Relaxed crystal structures

Fe5Pt3 (I4/mmm), relaxed in r2SCAN:
{"group": "I4/mmm", "cell": {"a": 5.426, "c": 7.375}, "sites": [["Fe", "8f", 0.25, 0.25, 0.25], ["Fe", "2a", 0, 0, 0], ["Pt", "2b", 0, 0, 0.5], ["Pt", "4c", 0, 0.5, 0]]}

Fe4NiPd3 (I4/mmm), relaxed in r2SCAN:
{"group": "I4/mmm", "cell": {"a": 5.311, "c": 7.447}, "sites": [["Fe", "8f", 0.25, 0.25, 0.25], ["Ni", "2a", 0, 0, 0], ["Pd", "2b", 0, 0, 0.5], ["Pd", "4c", 0, 0.5, 0]]}

Fe9Rh4Pd3 (Pm-3m), relaxed in r2SCAN:
{"group": "Pm-3m", "cell": {"a": 5.99}, "sites": [["Fe", "8g", 0.2447, 0.2447, 0.2447], ["Fe", "1a", 0, 0, 0], ["Pd", "3c", 0, 0.5, 0.5], ["Rh", "3d", 0.5, 0, 0], ["Rh", "1b", 0.5, 0.5, 0.5]]}

Fe8NiRh7 (Pm-3m), relaxed in r2SCAN:
{"group": "Pm-3m", "cell": {"a": 5.957}, "sites": [["Fe", "8g", 0.2474, 0.2474, 0.2474], ["Ni", "1a", 0, 0, 0], ["Rh", "3c", 0, 0.5, 0.5], ["Rh", "3d", 0.5, 0, 0], ["Rh", "1b", 0.5, 0.5, 0.5]]}

Fe6CoRh5 (Immm), relaxed in r2SCAN:
{"group": "Immm", "cell": {"a": 4.2, "b": 12.595, "c": 5.943}, "sites": [["Fe", "8l", 0, 0.1634, 0.2455], ["Fe", "4j", 0.5, 0, 0.2416], ["Co", "2a", 0, 0, 0], ["Rh", "2c", 0.5, 0.5, 0], ["Rh", "4g", 0, 0.3338, 0], ["Rh", "4h", 0, 0.3322, 0.5]]}

Fe8CoRuRh6 (Pm-3m), relaxed in r2SCAN:
{"group": "Pm-3m", "cell": {"a": 5.957}, "sites": [["Fe", "8g", 0.2479, 0.2479, 0.2479], ["Co", "1a", 0, 0, 0], ["Rh", "3c", 0, 0.5, 0.5], ["Rh", "3d", 0.5, 0, 0], ["Ru", "1b", 0.5, 0.5, 0.5]]}

Fe7CoRh6 (R-3), relaxed in r2SCAN:
{"group": "R-3", "cell": {"a": 11.12, "c": 5.153}, "sites": [["Fe", "18f", 0.2328, 0.1866, 0.8366], ["Fe", "3b", 0, 0, 0.5], ["Co", "3a", 0, 0, 0], ["Rh", "18f", 0.2386, 0.1914, 0.3351]]}

Fe7CoRh6 (P4/mmm), relaxed in r2SCAN:
{"group": "P4/mmm", "cell": {"a": 2.974, "c": 20.776}, "sites": [["Co", "1a", 0, 0, 0], ["Fe", "2h", 0.5, 0.5, 0.0645], ["Rh", "2g", 0, 0, 0.1379], ["Fe", "2h", 0.5, 0.5, 0.2097], ["Rh", "2g", 0, 0, 0.2825], ["Fe", "2h", 0.5, 0.5, 0.355], ["Rh", "2g", 0, 0, 0.4275], ["Fe", "1d", 0.5, 0.5, 0.5]]}
